Relaxed surfaces of C9Si9F (P-3m1)

Miller indices refer to the conventional cell with roughly a = 3.1 Å, c = 48.7 Å. A slab's termination, or an adsorbate's site, needn't be the most stable one. Unless it was free, the lattice is the bulk crystal's, which may come from another functional.

A (0001) slab (18 C, 2 F and 18 Si atoms), relaxed in r2SCAN+rVV10:
38
Lattice="3.0725 0 0 -1.5362 2.6608 0 0 0 60.1057" pbc="T T F"
F 1.536 0.887 6.864
Si 1.536 0.887 8.445
C 0 0 9.048
Si 0 0 10.939
C 1.536 0.887 11.574
Si 1.536 0.887 13.462
C 0 0 14.095
Si 0 0 15.983
C 1.536 0.887 16.617
Si 1.536 0.887 18.505
C 0 0 19.139
Si 0 0 21.027
C 1.536 0.887 21.661
Si 1.536 0.887 23.549
C 0 0 24.183
Si 0 0 26.071
C 1.536 0.887 26.704
Si 1.536 0.887 28.591
C 0 0 29.242
C 0 0 30.864
Si 0 1.774 31.515
C 0 1.774 33.402
Si 0 0 34.034
C 0 0 35.923
Si 0 1.774 36.556
C 0 1.774 38.445
Si 0 0 39.078
C 0 0 40.967
Si 0 1.774 41.6
C 0 1.774 43.489
Si 0 0 44.122
C 0 0 46.011
Si 0 1.774 46.644
C 0 1.774 48.532
Si 0 0 49.167
C 0 0 51.058
Si 0 1.774 51.66
F 0 1.774 53.241

A (0001) slab (36 C, 4 F and 36 Si atoms), relaxed in r2SCAN+rVV10 with the first 40 atoms held:
76
Lattice="3.0725 0 0 -1.5362 2.6608 0 0 0 108.7719" pbc="T T F"
C 0 0 29.242
C 0 0 30.864
Si 0 1.774 31.515
C 0 1.774 33.402
Si 0 0 34.035
C 0 0 35.924
Si 0 1.774 36.558
C 0 1.774 38.446
Si 0 0 39.081
C 0 0 40.969
Si 0 1.774 41.603
C 0 1.774 43.492
Si 0 0 44.126
C 0 0 46.014
Si 0 1.774 46.648
C 0 1.774 48.537
Si 0 0 49.172
C 0 0 51.063
Si 0 1.774 51.665
F 0 1.774 53.246
F 1.536 0.887 55.526
Si 1.536 0.887 57.107
C 0 0 57.709
Si 0 0 59.6
C 1.536 0.887 60.235
Si 1.536 0.887 62.123
C 0 0 62.757
Si 0 0 64.646
C 1.536 0.887 65.28
Si 1.536 0.887 67.169
C 0 0 67.803
Si 0 0 69.691
C 1.536 0.887 70.326
Si 1.536 0.887 72.214
C 0 0 72.848
Si 0 0 74.737
C 1.536 0.887 75.37
Si 1.536 0.887 77.256
C 0 0 77.908
C 0 0 79.53
F 1.536 0.887 6.864
Si 1.536 0.887 8.445
C 0 0 9.048
Si 0 0 10.939
C 1.536 0.887 11.574
Si 1.536 0.887 13.462
C 0 0 14.095
Si 0 0 15.983
C 1.536 0.887 16.617
Si 1.536 0.887 18.505
C 0 0 19.139
Si 0 0 21.027
C 1.536 0.887 21.661
Si 1.536 0.887 23.549
C 0 0 24.183
Si 0 0 26.071
C 1.536 0.887 26.704
Si 1.536 0.887 28.591
Si 0 1.774 80.181
C 0 1.774 82.068
Si 0 0 82.701
C 0 0 84.589
Si 0 1.774 85.223
C 0 1.774 87.111
Si 0 0 87.745
C 0 0 89.633
Si 0 1.774 90.267
C 0 1.774 92.155
Si 0 0 92.789
C 0 0 94.677
Si 0 1.774 95.31
C 0 1.774 97.198
Si 0 0 97.833
C 0 0 99.724
Si 0 1.774 100.326
F 0 1.774 101.908
